Relaxed structures from a DFT study of these cases:
- W on In's site with added H near the interface of amorphous Al2O3 on bixbyite In2O3(001)
- W on In's site near the interface of amorphous Al2O3 on bixbyite In2O3(001)

They can include metastable forms and reference structures, such as a clean host or a free molecule. Learned potentials proposed many of the starting structures, and made any amorphous part.

A periodic cell (Al44In47O138W, charge -4, net moment 1 μB), relaxed in r2SCAN:
230
Lattice="10.1571 0 0 0 10.1571 0 0 0 26.5713" pbc="T T T"
O 9.618 3.214 0
O 6.561 4.103 0.022
O 1.963 4.557 0.233
O 3.877 9.47 0.321
In 2.583 7.826 0.969
In 7.881 2.725 1.139
In 0.089 4.981 1.085
In 2.725 2.816 1.198
In 5.345 5.478 1.24
In 7.635 7.781 1.166
In 0.174 10.001 1.169
In 5.292 0.577 1.255
O 6.297 9.116 2.143
O 4.217 4.052 2.189
O 1.158 6.47 2.156
O 9.22 1.368 2.253
O 3.973 6.822 2.286
O 3.647 1.36 2.529
O 8.732 4.203 2.475
O 6.778 6.366 2.509
O 9.038 8.716 2.518
O 1.718 9.173 2.468
O 6.471 1.785 2.612
O 1.376 3.666 2.656
In 2.65 5.285 3.304
In 7.784 0.173 3.389
In 9.977 2.741 3.725
In 0.453 7.798 3.678
In 5.48 7.78 3.664
In 4.902 2.707 3.757
In 2.657 0.184 4.004
In 7.773 5.254 4.062
O 1.338 1.736 4.848
O 6.435 3.694 4.849
O 9.091 6.831 4.83
O 3.985 8.751 4.777
O 3.645 4.167 4.897
O 1.717 6.374 4.896
O 6.759 9.213 4.886
O 8.721 1.286 4.96
O 6.305 6.463 5.239
O 4.093 1.366 5.286
O 9.193 4.059 5.284
O 1.235 9.136 5.253
In 0.142 0.517 6.246
In 2.676 2.733 6.224
In 5.21 4.923 6.236
In 0.154 5.608 6.232
In 2.665 7.796 6.222
In 7.742 7.797 6.221
In 5.215 9.99 6.222
In 7.764 2.717 6.26
O 6.322 1.374 7.224
O 1.254 4.066 7.234
O 4.098 6.458 7.22
O 9.176 9.135 7.214
O 1.712 1.305 7.596
O 6.786 4.144 7.598
O 8.73 6.376 7.588
O 3.647 9.22 7.565
O 9.098 1.755 7.706
O 4.013 3.68 7.686
O 1.345 6.83 7.677
O 6.417 8.758 7.665
In 7.751 0.175 8.42
In 2.682 5.255 8.441
In 0.499 2.721 8.777
In 5.558 2.715 8.782
In 4.876 7.795 8.755
In 9.956 7.802 8.763
In 2.686 0.186 9.099
In 7.779 5.252 9.111
O 9.129 3.686 9.944
O 6.424 6.826 9.911
O 1.336 8.78 9.895
O 6.788 1.276 9.979
O 4.02 1.746 9.957
O 1.727 4.141 10.021
O 3.654 6.371 9.989
O 8.726 9.231 9.978
O 4.104 9.152 10.325
O 1.255 1.386 10.371
O 6.376 4.058 10.357
O 9.206 6.452 10.372
In 5.207 0.516 11.322
In 7.792 2.697 11.285
In 0.167 4.905 11.324
In 5.255 5.603 11.287
In 2.694 7.826 11.278
In 7.757 7.795 11.29
In 0.134 10.013 11.3
In 2.672 2.688 11.357
O 4.14 4.045 12.237
O 1.281 6.436 12.35
O 6.295 9.097 12.264
O 9.207 1.399 12.396
O 6.453 1.788 12.673
O 6.896 6.289 12.721
O 4.079 6.897 12.695
O 9.097 8.773 12.695
O 1.685 9.189 12.666
O 1.395 3.685 12.833
O 8.716 4.164 12.753
O 3.64 1.31 12.867
In 7.708 0.138 13.425
In 2.789 5.308 13.411
In 4.939 2.753 13.818
In 0.414 7.73 13.776
In 10.034 2.714 13.935
In 5.512 7.815 13.93
W 7.901 5.324 14.161
In 2.575 0.06 14.255
O 4.175 4.555 14.905
O 8.832 6.902 14.853
O 6.968 9.025 14.919
O 6.845 3.643 14.999
O 1.088 1.375 15.127
O 4.159 9.075 15.067
O 8.706 1.131 15.24
O 5.786 1.351 15.279
O 9.336 4.239 15.326
O 2.143 6.262 15.265
O 6.338 6.259 15.273
O 1.112 8.854 15.467
Al 7.293 2.04 15.778
Al 7.905 8.029 15.952
Al 10.127 0.133 16.096
Al 4.78 0.193 16.126
Al 5.898 4.759 16.096
Al 3.09 4.952 16.312
O 3.374 1.214 16.383
O 1.644 3.859 16.36
Al 1.677 7.338 16.641
Al 1.9 2.066 16.746
Al 0.096 4.786 16.699
O 9.113 8.997 16.895
O 4.638 4.06 17.16
O 0.127 6.507 17.174
O 7.369 4.875 17.358
O 7.017 7.623 17.4
O 0.603 1.046 17.537
O 7.315 2.056 17.55
O 2.863 6.138 17.643
O 5.584 9.897 17.599
O 1.442 8.501 18.03
O 9.745 3.935 18.262
Al 9.843 8.087 18.342
Al 7.96 3.509 18.355
Al 7.519 6.292 18.387
O 2.405 2.775 18.467
Al 4.14 3.154 18.559
Al 5.821 8.297 18.607
Al 6.523 0.802 18.717
O 4.118 8.009 18.994
Al 0.729 0.665 19.264
Al 1.049 3.578 19.34
O 5.005 1.788 19.384
Al 3.304 6.181 19.415
O 6.162 6.577 19.408
O 8.864 6.905 19.416
Al 2.575 8.704 19.363
O 6.789 9.393 19.626
O 9.71 9.492 19.591
O 6.919 3.885 19.702
O 4.247 4.522 19.663
O 2.431 0.257 19.762
O 7.714 1.411 20.037
O 0.265 2.163 20.117
O 1.815 4.907 20.168
O 2.07 7.312 20.285
Al 5.928 5.291 20.594
Al 8.223 9.794 20.669
Al 3.934 0.981 20.783
Al 6.48 2.538 20.899
O 4.272 6.246 21.194
Al 8.556 6.746 21.243
Al 3.711 4.202 21.419
Al 9.242 2.23 21.515
O 3.098 2.457 21.483
Al 1.636 6.147 21.632
O 5.542 1.196 21.726
O 7.304 5.635 21.702
O 5.45 3.91 21.769
O 7.899 8.335 21.779
O 3.728 9.485 21.751
O 9.182 0.508 21.985
O 10.03 6.072 21.964
O 7.753 2.914 22.073
Al 3.986 7.703 22.189
O 0.137 3.374 22.391
O 2.479 4.668 22.595
Al 1.802 2.852 22.776
O 2.374 7.366 22.807
O 1.495 0.966 22.907
Al 6.955 4.185 23.084
Al 2.923 10.132 23.197
Al 0.006 0.071 23.397
Al 9.949 4.895 23.384
O 5.245 7.721 23.434
Al 6.975 8.246 23.357
Al 5.757 1.145 23.477
O 0.089 8.568 23.907
O 6.931 9.992 23.963
O 4.12 0.904 24.082
O 6.19 2.699 24.129
O 6.126 5.349 24.117
O 8.432 4.585 24.152
O 7.984 7.244 24.356
O 1.57 3.227 24.509
O 0.856 5.838 24.455
Al 1.744 7.673 24.521
O 2.501 9.332 24.642
O 9.497 1.075 24.733
Al 4.837 6.298 24.85
Al 2.333 4.906 25.129
O 4.107 4.508 25.225
Al 7.468 5.702 25.3
O 3.149 6.729 25.29
Al 7.966 0.327 25.391
Al 9.443 7.709 25.37
Al 0.487 2.262 25.561
Al 5.322 3.266 25.556
Al 3.273 0.49 25.731
O 5.995 6.718 26.218
O 0.909 7.85 26.192
O 8.511 9.029 26.211
O 1.783 1.341 26.381
O 4.343 2.002 26.416
O 7 1.185 26.515
O 8.768 6.293 26.531

A periodic cell (Al44In47O138W, charge -3), relaxed in r2SCAN:
230
Lattice="10.1571 0 0 0 10.1571 0 0 0 26.5713" pbc="T T T"
O 6.527 4.08 0.039
O 1.954 4.51 0.24
O 3.89 9.467 0.296
In 2.669 7.779 0.965
In 7.876 2.708 1.11
In 0.09 4.963 1.105
In 0.215 9.858 1.081
In 5.289 0.565 1.244
In 2.71 2.791 1.24
In 7.625 7.762 1.157
In 5.371 5.445 1.271
O 9.302 1.268 2.079
O 1.201 6.456 2.128
O 6.31 9.1 2.123
O 4.218 4.022 2.203
O 4.013 6.793 2.319
O 1.729 9.176 2.394
O 3.663 1.331 2.523
O 8.732 4.144 2.469
O 6.812 6.343 2.518
O 9.083 8.676 2.458
O 6.506 1.757 2.594
O 1.364 3.658 2.663
In 7.82 0.134 3.335
In 2.67 5.259 3.321
In 9.977 2.681 3.685
In 0.474 7.766 3.66
In 5.51 7.762 3.679
In 4.923 2.675 3.762
In 2.665 0.156 3.992
In 7.79 5.223 4.068
O 1.348 1.707 4.823
O 6.443 3.672 4.842
O 9.102 6.813 4.814
O 3.992 8.727 4.765
O 8.741 1.27 4.881
O 3.656 4.136 4.899
O 1.722 6.353 4.885
O 6.785 9.194 4.862
O 6.319 6.436 5.243
O 1.241 9.11 5.213
O 4.099 1.34 5.276
O 9.205 4.027 5.264
In 0.147 0.492 6.226
In 2.677 2.705 6.221
In 7.771 2.69 6.241
In 5.214 4.899 6.241
In 0.154 5.582 6.225
In 2.667 7.775 6.219
In 7.753 7.779 6.216
In 5.224 9.965 6.212
O 6.33 1.352 7.204
O 1.253 4.042 7.218
O 4.096 6.435 7.208
O 9.18 9.118 7.201
O 3.645 9.201 7.549
O 1.704 1.283 7.577
O 6.787 4.116 7.587
O 8.725 6.351 7.578
O 6.417 8.734 7.649
O 9.099 1.731 7.667
O 4.012 3.659 7.678
O 1.337 6.812 7.66
In 7.749 0.157 8.421
In 2.67 5.232 8.439
In 0.48 2.706 8.771
In 5.555 2.692 8.778
In 4.872 7.777 8.75
In 9.945 7.776 8.763
In 2.672 0.164 9.086
In 7.763 5.232 9.108
O 4.003 1.724 9.936
O 9.099 3.655 9.947
O 6.409 6.807 9.917
O 1.319 8.762 9.885
O 6.779 1.264 9.971
O 1.69 4.134 10.009
O 3.642 6.356 9.968
O 8.708 9.2 9.975
O 6.358 4.05 10.348
O 4.091 9.132 10.311
O 1.235 1.364 10.35
O 9.181 6.426 10.367
In 5.185 0.501 11.31
In 2.648 2.672 11.333
In 7.756 2.697 11.309
In 0.106 4.876 11.344
In 5.231 5.588 11.287
In 2.677 7.805 11.259
In 7.745 7.76 11.308
In 0.111 10.001 11.29
O 4.12 4.018 12.185
O 1.252 6.417 12.33
O 6.271 9.08 12.261
O 9.18 1.38 12.396
O 6.413 1.763 12.667
O 4.038 6.868 12.676
O 9.084 8.752 12.703
O 1.679 9.184 12.657
O 1.326 3.652 12.793
O 8.631 4.142 12.829
O 6.868 6.299 12.784
O 3.611 1.302 12.858
In 7.684 0.12 13.407
In 2.735 5.264 13.367
In 4.911 2.74 13.82
In 0.434 7.734 13.757
In 9.969 2.726 13.937
In 5.46 7.813 13.917
In 2.547 0.077 14.247
W 7.934 5.438 14.254
O 3.919 4.349 14.826
O 8.846 6.936 14.941
O 6.968 8.995 14.911
O 6.833 3.564 15.002
O 1.076 1.422 15.137
O 4.11 9.057 15.083
O 6.229 6.128 15.153
O 8.697 1.124 15.253
O 5.753 1.283 15.262
O 9.367 4.386 15.312
O 2.135 6.304 15.254
O 1.073 8.886 15.467
Al 7.245 1.979 15.771
Al 7.948 8.136 16.006
Al 4.736 0.171 16.14
Al 10.136 0.179 16.113
Al 6.104 4.712 16.188
Al 3.082 4.967 16.273
O 3.356 1.217 16.404
O 1.616 3.896 16.411
Al 1.693 7.37 16.638
Al 0.102 4.834 16.747
Al 1.901 2.105 16.75
O 9.119 9.062 16.968
O 4.701 4.114 17.113
O 0.137 6.556 17.215
O 7.465 4.871 17.411
O 7 7.577 17.354
O 7.304 2.067 17.545
O 0.605 1.094 17.561
O 2.873 6.149 17.631
O 5.583 9.888 17.6
O 1.479 8.54 18.029
O 9.773 3.949 18.302
Al 8.004 3.469 18.411
Al 7.569 6.314 18.409
Al 9.892 8.12 18.378
O 2.448 2.806 18.474
Al 4.184 3.198 18.522
Al 5.838 8.298 18.599
Al 6.522 0.812 18.711
O 4.136 8.01 19.005
Al 0.753 0.703 19.284
O 5.02 1.816 19.369
Al 1.093 3.594 19.354
Al 3.326 6.21 19.398
O 6.199 6.6 19.414
O 8.89 6.949 19.44
Al 2.599 8.731 19.374
O 4.281 4.557 19.641
O 6.831 9.4 19.598
O 9.753 9.521 19.627
O 6.934 3.903 19.714
O 2.456 0.288 19.763
O 7.724 1.442 20.021
O 0.295 2.199 20.16
O 1.864 4.912 20.208
O 2.076 7.332 20.287
Al 5.939 5.309 20.59
Al 8.242 9.825 20.666
Al 3.94 1.02 20.765
Al 6.491 2.562 20.903
O 4.274 6.261 21.198
Al 8.564 6.78 21.257
Al 3.702 4.24 21.404
O 3.106 2.484 21.488
Al 9.269 2.268 21.563
Al 1.655 6.169 21.641
O 5.547 1.217 21.717
O 7.312 5.665 21.709
O 3.735 9.498 21.74
O 5.45 3.937 21.766
O 7.901 8.367 21.788
O 9.175 0.539 22.004
O 10.044 6.105 21.982
O 7.761 2.944 22.086
Al 3.99 7.721 22.189
O 0.152 3.399 22.47
O 2.49 4.683 22.634
Al 1.831 2.867 22.799
O 2.388 7.372 22.832
O 1.495 0.978 22.897
Al 6.94 4.225 23.085
Al 2.931 10.153 23.178
Al 6.953 8.29 23.348
Al 0.014 0.083 23.397
Al 9.948 4.948 23.401
Al 5.742 1.181 23.471
O 5.229 7.758 23.452
O 0.098 8.575 23.915
O 6.923 10.027 23.956
O 4.112 0.922 24.08
O 6.163 2.738 24.127
O 6.123 5.407 24.115
O 8.422 4.653 24.151
O 7.958 7.345 24.404
O 0.862 5.863 24.511
Al 1.748 7.707 24.537
O 1.656 3.169 24.558
O 2.494 9.357 24.626
O 9.502 1.084 24.744
Al 4.828 6.328 24.879
Al 2.338 4.892 25.149
O 4.113 4.558 25.237
Al 7.465 5.765 25.285
Al 7.945 0.369 25.369
O 3.133 6.776 25.369
Al 9.441 7.765 25.383
Al 0.487 2.272 25.568
Al 5.285 3.267 25.566
Al 3.24 0.485 25.735
O 6.005 6.726 26.247
O 0.892 8.032 26.261
O 8.617 9.153 26.269
O 4.241 2.01 26.399
O 1.626 1.188 26.471
O 6.937 1.21 26.467
O 9.595 3.242 26.529
O 8.788 6.339 26.516

A periodic cell (Al44In47O138W, net moment 1 μB), relaxed in r2SCAN:
230
Lattice="10.1571 0 0 0 10.1571 0 0 0 26.5713" pbc="T T T"
O 6.49 4.053 0.094
O 1.952 4.513 0.261
O 3.879 9.477 0.331
In 2.673 7.775 0.951
In 7.87 2.703 1.109
In 0.082 4.964 1.09
In 7.607 7.762 1.145
In 0.21 9.838 1.063
In 5.288 0.575 1.244
In 2.705 2.791 1.239
In 5.355 5.442 1.264
O 9.311 1.25 2.076
O 1.203 6.446 2.128
O 6.311 9.102 2.127
O 4.207 4.033 2.218
O 4.01 6.797 2.324
O 1.723 9.176 2.396
O 3.665 1.34 2.534
O 8.736 4.137 2.471
O 6.803 6.343 2.518
O 9.08 8.665 2.459
O 6.508 1.748 2.609
O 1.367 3.645 2.671
In 7.829 0.127 3.323
In 2.664 5.25 3.314
In 0.487 7.766 3.649
In 9.981 2.672 3.677
In 5.526 7.76 3.67
In 4.925 2.679 3.761
In 2.673 0.153 3.986
In 7.799 5.223 4.06
O 4.011 8.724 4.749
O 1.359 1.702 4.819
O 6.453 3.674 4.83
O 9.117 6.806 4.798
O 8.753 1.265 4.865
O 3.666 4.141 4.9
O 1.739 6.356 4.875
O 6.802 9.188 4.853
O 6.33 6.435 5.233
O 1.261 9.107 5.201
O 4.112 1.332 5.27
O 9.218 4.027 5.252
In 0.169 0.493 6.217
In 2.694 2.701 6.215
In 7.79 2.691 6.227
In 5.233 4.895 6.238
In 0.173 5.577 6.215
In 2.689 7.774 6.208
In 7.772 7.772 6.206
In 5.243 9.961 6.205
O 6.355 1.348 7.187
O 1.273 4.041 7.214
O 4.12 6.433 7.205
O 9.204 9.115 7.181
O 3.671 9.196 7.542
O 1.73 1.276 7.577
O 6.812 4.115 7.578
O 8.752 6.354 7.566
O 1.365 6.809 7.644
O 6.442 8.73 7.639
O 9.124 1.733 7.652
O 4.034 3.652 7.671
In 7.779 0.155 8.397
In 2.696 5.231 8.424
In 4.899 7.775 8.742
In 9.988 7.783 8.743
In 0.511 2.697 8.761
In 5.578 2.681 8.759
In 2.705 0.161 9.085
In 7.803 5.227 9.094
O 9.144 3.661 9.94
O 6.444 6.801 9.916
O 1.364 8.751 9.892
O 6.81 1.25 9.958
O 4.038 1.724 9.95
O 1.738 4.124 10.006
O 3.662 6.352 9.976
O 8.76 9.216 9.956
O 6.387 4.031 10.333
O 4.128 9.128 10.316
O 1.269 1.361 10.356
O 9.232 6.433 10.353
In 5.252 5.559 11.242
In 5.227 0.493 11.3
In 2.677 2.668 11.338
In 7.797 2.677 11.271
In 0.182 4.89 11.312
In 2.723 7.808 11.279
In 7.794 7.785 11.257
In 0.164 9.987 11.291
O 4.143 4.022 12.231
O 6.322 9.057 12.253
O 9.219 1.384 12.383
O 1.304 6.42 12.359
O 6.451 1.763 12.662
O 7.074 6.143 12.692
O 4.159 6.852 12.688
O 9.124 8.743 12.689
O 1.716 9.168 12.674
O 1.388 3.672 12.816
O 8.692 4.163 12.765
O 3.621 1.296 12.864
In 7.735 0.123 13.402
In 2.803 5.289 13.414
In 4.919 2.721 13.799
In 0.447 7.717 13.787
In 10.021 2.713 13.916
In 5.489 7.871 13.935
W 7.873 5.314 14.195
In 2.549 0.079 14.279
O 8.803 6.882 14.85
O 4.149 4.495 14.906
O 6.985 9.015 14.898
O 6.878 3.65 15.011
O 1.045 1.394 15.109
O 4.152 9.088 15.052
O 8.684 1.141 15.217
O 9.36 4.352 15.242
O 6.319 6.16 15.169
O 2.148 6.285 15.249
O 5.748 1.37 15.273
O 1.087 8.871 15.459
Al 7.267 2.011 15.787
Al 7.933 8.07 15.97
Al 4.746 0.207 16.132
Al 10.116 0.156 16.108
Al 5.862 4.714 16.119
O 3.31 1.198 16.31
O 1.609 3.868 16.326
Al 3.065 4.943 16.318
Al 0.086 4.816 16.694
Al 1.673 7.339 16.663
Al 1.873 2.089 16.753
O 9.102 9.027 16.913
O 4.601 4.06 17.174
O 0.104 6.532 17.153
O 7.351 4.874 17.334
O 6.968 7.592 17.339
O 0.584 1.071 17.544
O 7.294 2.067 17.547
O 2.835 6.134 17.645
O 5.565 9.912 17.589
O 1.434 8.511 18.035
O 9.728 3.95 18.236
Al 7.943 3.511 18.369
Al 7.502 6.298 18.378
Al 9.838 8.123 18.37
O 2.379 2.81 18.457
Al 4.113 3.184 18.6
Al 5.804 8.305 18.595
Al 6.493 0.817 18.729
O 4.096 8.02 18.981
Al 0.71 0.713 19.289
O 4.972 1.802 19.381
Al 1.028 3.617 19.351
Al 3.304 6.22 19.424
O 6.146 6.596 19.396
O 8.845 6.929 19.409
Al 2.561 8.737 19.376
O 6.791 9.397 19.601
O 9.702 9.528 19.607
O 6.908 3.92 19.708
O 4.227 4.556 19.685
O 2.413 0.292 19.772
O 7.677 1.436 20.04
O 0.241 2.217 20.15
O 1.795 4.929 20.209
O 2.068 7.347 20.315
Al 5.914 5.326 20.605
Al 8.203 9.834 20.671
Al 3.917 1.013 20.79
Al 6.479 2.572 20.918
O 4.264 6.275 21.215
Al 8.542 6.783 21.242
O 3.087 2.487 21.508
Al 3.696 4.239 21.451
Al 9.25 2.276 21.578
Al 1.629 6.176 21.647
O 5.524 1.231 21.736
O 7.286 5.682 21.722
O 5.442 3.948 21.789
O 7.88 8.37 21.791
O 3.715 9.505 21.764
O 9.16 0.542 22.008
O 10.02 6.123 21.999
O 7.747 2.96 22.098
Al 3.971 7.729 22.205
O 0.135 3.4 22.498
O 2.466 4.688 22.657
Al 1.811 2.865 22.814
O 1.478 0.981 22.925
O 2.38 7.362 22.864
Al 6.927 4.239 23.095
Al 2.917 0.005 23.203
Al 6.935 8.294 23.349
Al 10.151 0.083 23.399
Al 9.936 4.962 23.409
Al 5.726 1.19 23.483
O 5.207 7.756 23.485
O 0.095 8.579 23.943
O 6.903 10.028 23.971
O 4.1 0.928 24.112
O 6.154 2.742 24.153
O 8.414 4.67 24.169
O 6.112 5.409 24.152
O 7.941 7.371 24.432
O 0.847 5.875 24.55
Al 1.742 7.716 24.549
O 1.655 3.161 24.587
O 2.482 9.364 24.655
O 9.489 1.072 24.77
Al 4.82 6.362 24.893
Al 2.319 4.883 25.158
O 4.099 4.587 25.273
Al 7.47 5.791 25.277
Al 7.926 0.364 25.373
O 3.124 6.813 25.439
Al 9.436 7.776 25.392
Al 0.471 2.265 25.574
Al 5.264 3.281 25.573
Al 3.228 0.485 25.751
O 6.01 6.74 26.28
O 0.873 8.072 26.308
O 8.607 9.158 26.298
O 4.221 2.018 26.422
O 1.596 1.181 26.516
O 6.934 1.193 26.498
O 9.586 3.242 26.544
O 8.785 6.346 26.538

A periodic cell (Al44In47O138W, charge +1), relaxed in r2SCAN:
230
Lattice="10.1571 0 0 0 10.1571 0 0 0 26.5713" pbc="T T T"
O 6.499 4.052 0.103
O 1.966 4.524 0.273
O 3.885 9.483 0.334
In 2.681 7.783 0.95
In 7.878 2.707 1.11
In 0.087 4.97 1.086
In 7.609 7.767 1.141
In 0.215 9.844 1.062
In 5.295 0.581 1.242
In 2.71 2.793 1.237
In 5.356 5.444 1.258
O 9.315 1.253 2.084
O 1.204 6.45 2.132
O 6.315 9.107 2.13
O 4.21 4.038 2.222
O 4.012 6.8 2.326
O 1.725 9.179 2.401
O 3.669 1.344 2.537
O 8.741 4.143 2.475
O 6.802 6.348 2.52
O 9.08 8.669 2.463
O 6.511 1.752 2.615
O 1.372 3.645 2.676
In 7.829 0.131 3.32
In 2.663 5.254 3.306
In 0.485 7.77 3.644
In 9.979 2.679 3.674
In 5.525 7.765 3.663
In 4.923 2.682 3.758
In 2.67 0.159 3.982
In 7.796 5.229 4.055
O 4.009 8.729 4.748
O 1.352 1.705 4.819
O 6.447 3.681 4.833
O 9.113 6.814 4.804
O 8.748 1.271 4.87
O 3.66 4.145 4.9
O 1.736 6.358 4.874
O 6.798 9.195 4.856
O 6.327 6.441 5.234
O 1.255 9.112 5.203
O 4.106 1.338 5.272
O 9.209 4.033 5.256
In 0.159 0.498 6.212
In 2.685 2.706 6.206
In 7.782 2.696 6.223
In 5.227 4.9 6.229
In 0.164 5.586 6.208
In 2.682 7.779 6.199
In 7.764 7.779 6.202
In 5.236 9.964 6.197
O 6.347 1.351 7.184
O 1.261 4.046 7.204
O 4.114 6.44 7.196
O 9.191 9.126 7.182
O 3.66 9.2 7.537
O 1.715 1.285 7.571
O 6.803 4.118 7.582
O 8.738 6.36 7.574
O 1.349 6.818 7.64
O 6.431 8.732 7.641
O 9.109 1.744 7.66
O 4.026 3.659 7.663
In 7.764 0.16 8.397
In 2.687 5.239 8.401
In 4.885 7.783 8.736
In 9.969 7.79 8.739
In 0.495 2.704 8.752
In 5.565 2.686 8.75
In 2.687 0.163 9.072
In 7.779 5.238 9.097
O 4.018 1.726 9.927
O 6.422 6.809 9.933
O 1.341 8.759 9.886
O 6.788 1.262 9.951
O 9.127 3.665 9.973
O 1.724 4.131 9.975
O 3.642 6.365 9.953
O 8.739 9.215 9.957
O 1.246 1.365 10.343
O 6.376 4.048 10.335
O 4.111 9.138 10.306
O 9.201 6.434 10.359
In 5.213 5.564 11.233
In 5.198 0.51 11.297
In 2.656 2.668 11.313
In 7.759 2.676 11.275
In 0.181 4.904 11.274
In 2.709 7.819 11.262
In 7.773 7.796 11.273
In 0.141 9.998 11.289
O 4.112 4.016 12.176
O 6.303 9.09 12.241
O 1.275 6.429 12.329
O 9.183 1.397 12.38
O 6.416 1.782 12.664
O 1.298 3.676 12.748
O 4.115 6.842 12.667
O 9.116 8.751 12.697
O 1.71 9.181 12.66
O 3.591 1.3 12.84
O 8.574 4.196 12.847
O 7.019 6.257 12.781
In 7.705 0.128 13.409
In 2.749 5.269 13.372
In 4.873 2.719 13.809
In 0.468 7.738 13.767
In 10 2.703 13.925
In 5.484 7.85 13.893
W 7.852 5.321 14.245
In 2.548 0.08 14.276
O 3.911 4.327 14.828
O 8.771 6.855 14.835
O 6.991 8.963 14.886
O 4.151 9.069 15.022
O 1.042 1.396 15.104
O 6.875 3.629 15.052
O 8.68 1.117 15.223
O 5.75 1.329 15.249
O 6.252 6.004 15.15
O 2.106 6.297 15.222
O 9.334 4.377 15.251
O 1.062 8.873 15.45
Al 7.256 1.975 15.788
Al 7.957 8.091 15.997
Al 4.745 0.176 16.121
Al 10.121 0.158 16.114
O 3.308 1.174 16.295
O 1.56 3.861 16.346
Al 6.03 4.666 16.299
Al 3.029 4.921 16.274
Al 1.879 2.086 16.748
Al 0.056 4.803 16.732
Al 1.658 7.318 16.659
O 9.106 9.039 16.94
O 4.623 4.065 17.132
O 0.071 6.531 17.148
O 6.983 7.527 17.319
O 7.452 4.846 17.41
O 0.595 1.07 17.548
O 7.277 2.07 17.541
O 2.814 6.104 17.62
O 5.583 9.882 17.57
O 1.447 8.498 18.025
O 9.752 3.927 18.28
O 2.409 2.807 18.444
Al 7.567 6.295 18.423
Al 9.86 8.136 18.395
Al 7.992 3.433 18.456
Al 4.139 3.186 18.581
Al 5.824 8.281 18.59
Al 6.488 0.807 18.719
O 4.111 7.985 18.953
Al 0.737 0.712 19.296
O 4.978 1.79 19.359
Al 1.07 3.603 19.363
Al 3.292 6.196 19.406
O 6.191 6.6 19.41
O 8.888 6.946 19.441
Al 2.587 8.725 19.362
O 6.814 9.394 19.586
O 9.726 9.536 19.616
O 6.911 3.922 19.726
O 4.254 4.558 19.664
O 2.44 0.281 19.758
O 7.695 1.461 19.999
O 0.276 2.211 20.169
O 1.834 4.928 20.206
O 2.081 7.343 20.306
Al 5.93 5.335 20.62
Al 8.22 9.84 20.668
Al 3.934 1.012 20.783
Al 6.498 2.578 20.928
O 4.28 6.27 21.212
Al 8.565 6.792 21.272
Al 3.713 4.242 21.443
O 3.104 2.488 21.499
Al 9.287 2.283 21.604
O 5.548 1.23 21.725
O 7.308 5.685 21.734
Al 1.653 6.179 21.654
O 5.456 3.95 21.794
O 7.892 8.381 21.796
O 3.736 9.505 21.759
O 9.167 0.548 22.009
O 10.046 6.124 22.009
O 7.772 2.96 22.099
Al 3.992 7.728 22.203
O 0.164 3.408 22.513
O 2.488 4.689 22.657
Al 1.841 2.869 22.824
O 1.491 0.984 22.922
O 2.4 7.367 22.864
Al 6.947 4.24 23.102
Al 2.931 0.004 23.198
Al 0.007 0.084 23.401
Al 9.959 4.968 23.421
Al 6.947 8.302 23.354
Al 5.737 1.193 23.48
O 5.223 7.755 23.487
O 0.11 8.58 23.945
O 6.912 10.034 23.974
O 4.109 0.936 24.105
O 6.17 2.743 24.153
O 8.434 4.673 24.175
O 6.128 5.409 24.16
O 7.957 7.376 24.433
Al 1.758 7.72 24.55
O 1.677 3.165 24.598
O 0.868 5.881 24.559
O 2.495 9.368 24.654
O 9.501 1.076 24.769
Al 4.837 6.368 24.894
Al 2.338 4.89 25.171
O 4.117 4.595 25.288
Al 7.487 5.797 25.277
Al 7.936 0.371 25.374
O 3.14 6.82 25.445
Al 9.45 7.784 25.395
Al 0.482 2.268 25.575
Al 5.279 3.282 25.574
Al 3.237 0.489 25.748
O 6.026 6.747 26.285
O 0.885 8.082 26.313
O 8.618 9.164 26.301
O 4.23 2.021 26.422
O 1.603 1.183 26.521
O 6.945 1.196 26.504
O 8.798 6.352 26.542
O 9.598 3.243 26.55
